Relaxed surfaces of Ta5Cr2C5 (I4/mmm)

Miller indices refer to the conventional cell with roughly a = 3.1 Å, c = 28.0 Å. A slab's termination, or an adsorbate's site, needn't be the most stable one. Unless it was free, the lattice is the bulk crystal's, which may come from another functional.

A (001) slab (10 C, 4 Cr and 10 Ta atoms, net moment 0.4 μB), relaxed in r2SCAN with the first 12 atoms held:
24
Lattice="3.1421 0 0 0 3.1421 0 0 0 40.6448" pbc="T T F"
C 1.571 1.571 6.2
Ta 0 0 6.359
C 0 0 8.389
Ta 1.571 1.571 8.511
Cr 0 0 10.378
Cr 1.571 1.571 11.545
Ta 0 0 13.538
C 1.571 1.571 13.527
C 0 0 15.722
Ta 1.571 1.571 15.724
Ta 0 0 17.956
C 1.571 1.571 17.956
C 0 0 20.192
Ta 1.571 1.571 20.187
Ta 0 0 22.372
C 1.571 1.571 22.387
Cr 1.571 1.571 24.379
Cr 0 0 25.539
C 0 0 27.524
Ta 1.571 1.571 27.597
Ta 0 0 29.719
C 1.571 1.571 29.77
Ta 1.571 1.571 31.848
C 0 0 32.057

A (001) slab with H added as an adsorbate (40 C, 16 Cr, 1 H and 40 Ta atoms, net moment 1.7 μB), relaxed in r2SCAN with the first 48 atoms held:
97
Lattice="6.2842 0 0 0 6.2842 0 0 0 40.6448" pbc="T T F"
C 1.571 1.571 6.2
C 4.713 1.571 6.2
C 1.571 4.713 6.2
C 4.713 4.713 6.2
Ta 0 0 6.359
Ta 3.142 0 6.359
Ta 0 3.142 6.359
Ta 3.142 3.142 6.359
C 0 0 8.389
C 3.142 0 8.389
C 0 3.142 8.389
C 3.142 3.142 8.389
Ta 1.571 1.571 8.511
Ta 4.713 1.571 8.511
Ta 1.571 4.713 8.511
Ta 4.713 4.713 8.511
Cr 0 0 10.378
Cr 3.142 0 10.378
Cr 0 3.142 10.378
Cr 3.142 3.142 10.378
Cr 1.571 1.571 11.545
Cr 4.713 1.571 11.545
Cr 1.571 4.713 11.545
Cr 4.713 4.713 11.545
Ta 0 0 13.538
Ta 3.142 0 13.538
C 1.571 1.571 13.527
C 4.713 1.571 13.527
Ta 0 3.142 13.538
Ta 3.142 3.142 13.538
C 1.571 4.713 13.527
C 4.713 4.713 13.527
C 0 0 15.722
C 3.142 0 15.722
Ta 1.571 1.571 15.724
Ta 4.713 1.571 15.724
C 0 3.142 15.722
C 3.142 3.142 15.722
Ta 1.571 4.713 15.724
Ta 4.713 4.713 15.724
Ta 0 0 17.956
Ta 3.142 0 17.956
C 1.571 1.571 17.956
C 4.713 1.571 17.956
Ta 0 3.142 17.956
Ta 3.142 3.142 17.956
C 1.571 4.713 17.956
C 4.713 4.713 17.956
C 0 0 20.198
C 3.142 0 20.198
Ta 1.571 1.571 20.189
Ta 4.713 1.571 20.19
C 0 3.142 20.198
C 3.142 3.142 20.198
Ta 1.571 4.713 20.19
Ta 4.713 4.713 20.19
Ta 0.001 0.001 22.38
Ta 3.142 0.001 22.38
C 1.571 1.571 22.394
C 4.713 1.571 22.392
Ta 0.001 3.142 22.38
Ta 3.142 3.142 22.38
C 1.571 4.713 22.392
C 4.713 4.713 22.392
Cr 1.571 1.571 24.385
Cr 4.713 1.571 24.381
Cr 1.571 4.713 24.381
Cr 4.713 4.713 24.381
Cr 3.146 3.146 25.544
Cr 6.28 3.146 25.544
Cr 3.146 6.28 25.544
Cr 6.28 6.28 25.544
C 3.145 3.145 27.533
C 6.282 3.145 27.533
C 3.145 6.282 27.533
C 6.282 6.282 27.533
Ta 1.571 1.571 27.553
Ta 4.713 1.571 27.602
Ta 1.571 4.713 27.602
Ta 4.713 4.713 27.605
Ta 0.054 0.054 29.73
Ta 3.088 0.054 29.73
Ta 0.054 3.088 29.73
Ta 3.088 3.088 29.73
C 1.571 1.571 29.751
C 4.713 1.571 29.777
C 1.571 4.713 29.777
C 4.713 4.713 29.77
Ta 4.713 4.713 31.818
Ta 4.713 1.571 31.862
Ta 1.571 4.713 31.862
C 3.152 3.152 32.037
C 6.275 3.152 32.037
C 3.152 6.275 32.037
C 6.275 6.275 32.037
Ta 1.571 1.571 32.074
H 1.571 1.571 33.87

A (001) slab with H added as an adsorbate (40 C, 16 Cr, 1 H and 40 Ta atoms, net moment 0.7 μB), relaxed in r2SCAN with the first 48 atoms held:
97
Lattice="6.2842 0 0 0 6.2842 0 0 0 40.6448" pbc="T T F"
C 0 0 6.128
C 3.142 0 6.128
C 0 3.142 6.128
C 3.142 3.142 6.128
Ta 1.571 1.571 6.334
Ta 4.713 1.571 6.334
Ta 1.571 4.713 6.334
Ta 4.713 4.713 6.334
C 1.571 1.571 8.419
C 4.713 1.571 8.419
C 1.571 4.713 8.419
C 4.713 4.713 8.419
Ta 0 0 8.463
Ta 3.142 0 8.463
Ta 0 3.142 8.463
Ta 3.142 3.142 8.463
C 0 0 10.629
C 3.142 0 10.629
Ta 1.571 1.571 10.618
Ta 4.713 1.571 10.618
C 0 3.142 10.629
C 3.142 3.142 10.629
Ta 1.571 4.713 10.618
Ta 4.713 4.713 10.618
Cr 0 0 12.611
Cr 3.142 0 12.611
Cr 0 3.142 12.611
Cr 3.142 3.142 12.611
Cr 1.571 1.571 13.778
Cr 4.713 1.571 13.778
Cr 1.571 4.713 13.778
Cr 4.713 4.713 13.778
Ta 0 0 15.771
Ta 3.142 0 15.771
C 1.571 1.571 15.759
C 4.713 1.571 15.759
Ta 0 3.142 15.771
Ta 3.142 3.142 15.771
C 1.571 4.713 15.759
C 4.713 4.713 15.759
C 0 0 17.954
C 3.142 0 17.954
Ta 1.571 1.571 17.956
Ta 4.713 1.571 17.956
C 0 3.142 17.954
C 3.142 3.142 17.954
Ta 1.571 4.713 17.956
Ta 4.713 4.713 17.956
Ta 0 0 20.187
Ta 3.142 0 20.188
C 1.571 1.571 20.197
C 4.713 1.571 20.197
Ta 0 3.142 20.188
Ta 3.142 3.142 20.189
C 1.571 4.713 20.197
C 4.713 4.713 20.197
C 0 0 22.434
C 3.142 0 22.433
Ta 1.57 1.57 22.432
Ta 4.714 1.57 22.432
C 0 3.142 22.433
C 3.142 3.142 22.432
Ta 1.57 4.714 22.432
Ta 4.714 4.714 22.432
Ta 0 0 24.63
Ta 3.142 0 24.628
C 1.571 1.571 24.625
C 4.713 1.571 24.625
Ta 0 3.142 24.628
Ta 3.142 3.142 24.623
C 1.571 4.713 24.625
C 4.713 4.713 24.625
Cr 1.575 1.575 26.594
Cr 4.709 1.575 26.594
Cr 1.575 4.709 26.594
Cr 4.709 4.709 26.594
Cr 0 0 27.739
Cr 3.142 0 27.794
Cr 0 3.142 27.794
Cr 3.142 3.142 27.791
C 0 0 29.74
Ta 1.546 1.546 29.672
Ta 4.738 1.546 29.672
Ta 1.546 4.738 29.672
Ta 4.738 4.738 29.672
C 3.142 0 29.786
C 0 3.142 29.786
C 3.142 3.142 29.77
Ta 3.142 0 31.824
Ta 0 3.142 31.824
Ta 3.142 3.142 31.79
C 1.578 1.578 31.942
C 4.707 1.578 31.942
C 1.578 4.707 31.942
C 4.707 4.707 31.942
Ta 0 0 31.984
H 0 0 33.797

A (001) slab with S added as an adsorbate (40 C, 16 Cr, 1 S and 40 Ta atoms, net moment 2.4 μB), relaxed in r2SCAN with the first 48 atoms held:
97
Lattice="6.2842 0 0 0 6.2842 0 0 0 40.6448" pbc="T T F"
C 1.571 1.571 6.2
C 4.713 1.571 6.2
C 1.571 4.713 6.2
C 4.713 4.713 6.2
Ta 0 0 6.359
Ta 3.142 0 6.359
Ta 0 3.142 6.359
Ta 3.142 3.142 6.359
C 0 0 8.389
C 3.142 0 8.389
C 0 3.142 8.389
C 3.142 3.142 8.389
Ta 1.571 1.571 8.511
Ta 4.713 1.571 8.511
Ta 1.571 4.713 8.511
Ta 4.713 4.713 8.511
Cr 0 0 10.378
Cr 3.142 0 10.378
Cr 0 3.142 10.378
Cr 3.142 3.142 10.378
Cr 1.571 1.571 11.545
Cr 4.713 1.571 11.545
Cr 1.571 4.713 11.545
Cr 4.713 4.713 11.545
Ta 0 0 13.538
Ta 3.142 0 13.538
C 1.571 1.571 13.527
C 4.713 1.571 13.527
Ta 0 3.142 13.538
Ta 3.142 3.142 13.538
C 1.571 4.713 13.527
C 4.713 4.713 13.527
C 0 0 15.722
C 3.142 0 15.722
Ta 1.571 1.571 15.724
Ta 4.713 1.571 15.724
C 0 3.142 15.722
C 3.142 3.142 15.722
Ta 1.571 4.713 15.724
Ta 4.713 4.713 15.724
Ta 0 0 17.956
Ta 3.142 0 17.956
C 1.571 1.571 17.956
C 4.713 1.571 17.956
Ta 0 3.142 17.956
Ta 3.142 3.142 17.956
C 1.571 4.713 17.956
C 4.713 4.713 17.956
C 0 0 20.198
C 3.142 0 20.198
Ta 1.571 1.571 20.19
Ta 4.713 1.571 20.19
C 0 3.142 20.198
C 3.142 3.142 20.198
Ta 1.571 4.713 20.19
Ta 4.713 4.713 20.191
Ta 0 0 22.381
Ta 3.142 0 22.381
C 1.571 1.571 22.392
C 4.713 1.571 22.391
Ta 0 3.142 22.381
Ta 3.142 3.142 22.381
C 1.571 4.713 22.391
C 4.713 4.713 22.391
Cr 1.571 1.571 24.38
Cr 4.713 1.571 24.377
Cr 1.571 4.713 24.377
Cr 4.713 4.713 24.374
Cr 3.149 3.149 25.543
Cr 6.277 3.149 25.543
Cr 3.149 6.277 25.543
Cr 6.277 6.277 25.543
C 0.001 0.001 27.524
C 3.141 0.001 27.524
Ta 1.571 1.571 27.489
C 0.001 3.141 27.524
C 3.141 3.141 27.524
Ta 4.713 1.571 27.591
Ta 1.571 4.713 27.591
Ta 4.713 4.713 27.577
Ta 0.053 0.053 29.711
Ta 3.089 0.053 29.711
Ta 0.053 3.089 29.711
Ta 3.089 3.089 29.711
C 1.571 1.571 29.756
C 4.713 1.571 29.763
C 1.571 4.713 29.763
C 4.713 4.713 29.761
Ta 4.713 4.713 31.814
Ta 4.713 1.571 31.856
Ta 1.571 4.713 31.856
C 3.154 3.154 32.003
C 6.273 3.154 32.003
C 3.154 6.273 32.003
C 6.273 6.273 32.003
Ta 1.571 1.571 32.439
S 1.571 1.571 34.617

A (001) slab with S added as an adsorbate (40 C, 16 Cr, 1 S and 40 Ta atoms, net moment 1.7 μB), relaxed in r2SCAN with the first 48 atoms held:
97
Lattice="6.2842 0 0 0 6.2842 0 0 0 40.6448" pbc="T T F"
C 1.571 1.571 6.2
C 4.713 1.571 6.2
C 1.571 4.713 6.2
C 4.713 4.713 6.2
Ta 0 0 6.359
Ta 3.142 0 6.359
Ta 0 3.142 6.359
Ta 3.142 3.142 6.359
C 0 0 8.389
C 3.142 0 8.389
C 0 3.142 8.389
C 3.142 3.142 8.389
Ta 1.571 1.571 8.511
Ta 4.713 1.571 8.511
Ta 1.571 4.713 8.511
Ta 4.713 4.713 8.511
Cr 0 0 10.378
Cr 3.142 0 10.378
Cr 0 3.142 10.378
Cr 3.142 3.142 10.378
Cr 1.571 1.571 11.545
Cr 4.713 1.571 11.545
Cr 1.571 4.713 11.545
Cr 4.713 4.713 11.545
Ta 0 0 13.538
Ta 3.142 0 13.538
C 1.571 1.571 13.527
C 4.713 1.571 13.527
Ta 0 3.142 13.538
Ta 3.142 3.142 13.538
C 1.571 4.713 13.527
C 4.713 4.713 13.527
C 0 0 15.722
C 3.142 0 15.722
Ta 1.571 1.571 15.724
Ta 4.713 1.571 15.724
C 0 3.142 15.722
C 3.142 3.142 15.722
Ta 1.571 4.713 15.724
Ta 4.713 4.713 15.724
Ta 0 0 17.956
Ta 3.142 0 17.956
C 1.571 1.571 17.956
C 4.713 1.571 17.956
Ta 0 3.142 17.956
Ta 3.142 3.142 17.956
C 1.571 4.713 17.956
C 4.713 4.713 17.956
Ta 1.571 1.569 20.191
Ta 4.713 1.569 20.191
C 0 3.14 20.198
C 3.142 3.14 20.198
Ta 1.571 4.71 20.191
Ta 4.713 4.71 20.191
C 0 6.282 20.197
C 3.142 6.282 20.198
C 1.571 1.566 22.394
C 4.713 1.566 22.394
Ta 0 3.137 22.38
Ta 3.142 3.137 22.379
C 1.571 4.709 22.394
C 4.713 4.709 22.394
Ta 0 6.28 22.379
Ta 3.142 6.28 22.38
Cr 1.569 1.562 24.383
Cr 4.715 1.562 24.383
Cr 1.57 4.706 24.382
Cr 4.714 4.706 24.382
Cr 0 3.136 25.544
Cr 3.142 3.127 25.535
Cr 3.142 6.274 25.543
Cr 0 6.277 25.56
C 0 3.124 27.521
C 3.142 3.121 27.52
C 3.142 6.267 27.524
Ta 1.571 1.555 27.571
Ta 4.713 1.555 27.571
Ta 1.577 4.696 27.591
Ta 4.707 4.696 27.591
C 0 6.266 27.568
Ta 3.142 0.029 29.728
Ta 0 3.09 29.716
Ta 3.142 3.126 29.73
C 1.57 4.7 29.748
C 4.714 4.7 29.748
Ta 0 6.277 29.729
C 1.568 1.553 29.774
C 4.716 1.553 29.774
Ta 1.606 4.64 31.817
Ta 4.678 4.64 31.817
Ta 1.611 1.58 31.914
Ta 4.673 1.58 31.914
C 0 3.154 31.97
C 3.142 3.105 32.12
C 0 6.207 32.089
C 3.142 6.244 32.066
S 0 0.689 33.739

A (001) slab with S added as an adsorbate (40 C, 16 Cr, 1 S and 40 Ta atoms, net moment 0.4 μB), relaxed in r2SCAN with the first 48 atoms held:
97
Lattice="6.2842 0 0 0 6.2842 0 0 0 40.6448" pbc="T T F"
C 0 0 6.128
C 3.142 0 6.128
C 0 3.142 6.128
C 3.142 3.142 6.128
Ta 1.571 1.571 6.334
Ta 4.713 1.571 6.334
Ta 1.571 4.713 6.334
Ta 4.713 4.713 6.334
C 1.571 1.571 8.419
C 4.713 1.571 8.419
C 1.571 4.713 8.419
C 4.713 4.713 8.419
Ta 0 0 8.463
Ta 3.142 0 8.463
Ta 0 3.142 8.463
Ta 3.142 3.142 8.463
C 0 0 10.629
C 3.142 0 10.629
Ta 1.571 1.571 10.618
Ta 4.713 1.571 10.618
C 0 3.142 10.629
C 3.142 3.142 10.629
Ta 1.571 4.713 10.618
Ta 4.713 4.713 10.618
Cr 0 0 12.611
Cr 3.142 0 12.611
Cr 0 3.142 12.611
Cr 3.142 3.142 12.611
Cr 1.571 1.571 13.778
Cr 4.713 1.571 13.778
Cr 1.571 4.713 13.778
Cr 4.713 4.713 13.778
Ta 0 0 15.771
Ta 3.142 0 15.771
C 1.571 1.571 15.759
C 4.713 1.571 15.759
Ta 0 3.142 15.771
Ta 3.142 3.142 15.771
C 1.571 4.713 15.759
C 4.713 4.713 15.759
C 0 0 17.954
C 3.142 0 17.954
Ta 1.571 1.571 17.956
Ta 4.713 1.571 17.956
C 0 3.142 17.954
C 3.142 3.142 17.954
Ta 1.571 4.713 17.956
Ta 4.713 4.713 17.956
Ta 0 0 20.189
Ta 3.142 0 20.188
C 1.571 1.571 20.196
C 4.713 1.571 20.196
Ta 0 3.142 20.188
Ta 3.142 3.142 20.188
C 1.571 4.713 20.196
C 4.713 4.713 20.196
C 0 0 22.432
C 3.142 0 22.433
Ta 1.571 1.571 22.43
Ta 4.713 1.571 22.43
C 0 3.142 22.433
C 3.142 3.142 22.433
Ta 1.571 4.713 22.43
Ta 4.713 4.713 22.43
Ta 0 0 24.623
Ta 3.142 0 24.625
C 1.571 1.571 24.626
C 4.713 1.571 24.626
Ta 0 3.142 24.625
Ta 3.142 3.142 24.625
C 1.571 4.713 24.626
C 4.713 4.713 24.626
Cr 1.574 1.574 26.6
Cr 4.71 1.574 26.6
Cr 1.574 4.71 26.6
Cr 4.71 4.71 26.6
Cr 0 0 27.722
Cr 3.142 0 27.79
Cr 0 3.142 27.79
Cr 3.142 3.142 27.797
Ta 1.538 1.538 29.681
Ta 4.746 1.538 29.681
Ta 1.538 4.746 29.681
Ta 4.746 4.746 29.681
C 0 0 29.78
C 3.142 0 29.787
C 0 3.142 29.787
C 3.142 3.142 29.785
Ta 3.142 0 31.839
Ta 0 3.142 31.839
Ta 3.142 3.142 31.797
C 1.577 1.577 31.932
C 4.707 1.577 31.932
C 1.577 4.707 31.932
C 4.707 4.707 31.932
Ta 0 0 32.352
S 0 0 34.542

A (001) slab (40 C, 16 Cr and 40 Ta atoms, net moment 1.4 μB), relaxed in r2SCAN with the first 48 atoms held:
96
Lattice="6.2842 0 0 0 6.2842 0 0 0 40.6448" pbc="T T F"
C 1.571 1.571 6.2
C 4.713 1.571 6.2
C 1.571 4.713 6.2
C 4.713 4.713 6.2
Ta 0 0 6.359
Ta 3.142 0 6.359
Ta 0 3.142 6.359
Ta 3.142 3.142 6.359
C 0 0 8.389
C 3.142 0 8.389
C 0 3.142 8.389
C 3.142 3.142 8.389
Ta 1.571 1.571 8.511
Ta 4.713 1.571 8.511
Ta 1.571 4.713 8.511
Ta 4.713 4.713 8.511
Cr 0 0 10.378
Cr 3.142 0 10.378
Cr 0 3.142 10.378
Cr 3.142 3.142 10.378
Cr 1.571 1.571 11.545
Cr 4.713 1.571 11.545
Cr 1.571 4.713 11.545
Cr 4.713 4.713 11.545
Ta 0 0 13.538
Ta 3.142 0 13.538
C 1.571 1.571 13.527
C 4.713 1.571 13.527
Ta 0 3.142 13.538
Ta 3.142 3.142 13.538
C 1.571 4.713 13.527
C 4.713 4.713 13.527
C 0 0 15.722
C 3.142 0 15.722
Ta 1.571 1.571 15.724
Ta 4.713 1.571 15.724
C 0 3.142 15.722
C 3.142 3.142 15.722
Ta 1.571 4.713 15.724
Ta 4.713 4.713 15.724
Ta 0 0 17.956
Ta 3.142 0 17.956
C 1.571 1.571 17.956
C 4.713 1.571 17.956
Ta 0 3.142 17.956
Ta 3.142 3.142 17.956
C 1.571 4.713 17.956
C 4.713 4.713 17.956
C 0 0 20.199
C 3.142 0 20.199
Ta 1.571 1.571 20.192
Ta 4.713 1.571 20.191
C 0 3.142 20.199
C 3.142 3.142 20.199
Ta 1.571 4.713 20.191
Ta 4.713 4.713 20.191
Ta 0 0 22.38
Ta 3.142 0 22.38
C 1.571 1.571 22.395
C 4.713 1.571 22.395
Ta 0 3.142 22.38
Ta 3.142 3.142 22.38
C 1.571 4.713 22.395
C 4.713 4.713 22.395
Cr 1.571 1.571 24.386
Cr 4.713 1.571 24.386
Cr 1.571 4.713 24.386
Cr 4.713 4.713 24.386
Cr 0 0 25.551
Cr 3.142 0 25.551
Cr 0 3.142 25.551
Cr 3.142 3.142 25.551
C 0 0 27.536
C 3.142 0 27.536
C 0 3.142 27.536
C 3.142 3.142 27.536
Ta 1.571 1.571 27.611
Ta 4.713 1.571 27.613
Ta 1.571 4.713 27.613
Ta 4.713 4.713 27.613
Ta 0 0 29.74
Ta 3.142 0 29.74
Ta 0 3.142 29.74
Ta 3.142 3.142 29.74
C 1.571 1.571 29.792
C 4.713 1.571 29.791
C 1.571 4.713 29.791
C 4.713 4.713 29.791
Ta 1.571 1.571 31.874
Ta 4.713 1.571 31.873
Ta 1.571 4.713 31.873
Ta 4.713 4.713 31.872
C 0 0 32.081
C 3.142 0 32.081
C 0 3.142 32.081
C 3.142 3.142 32.081
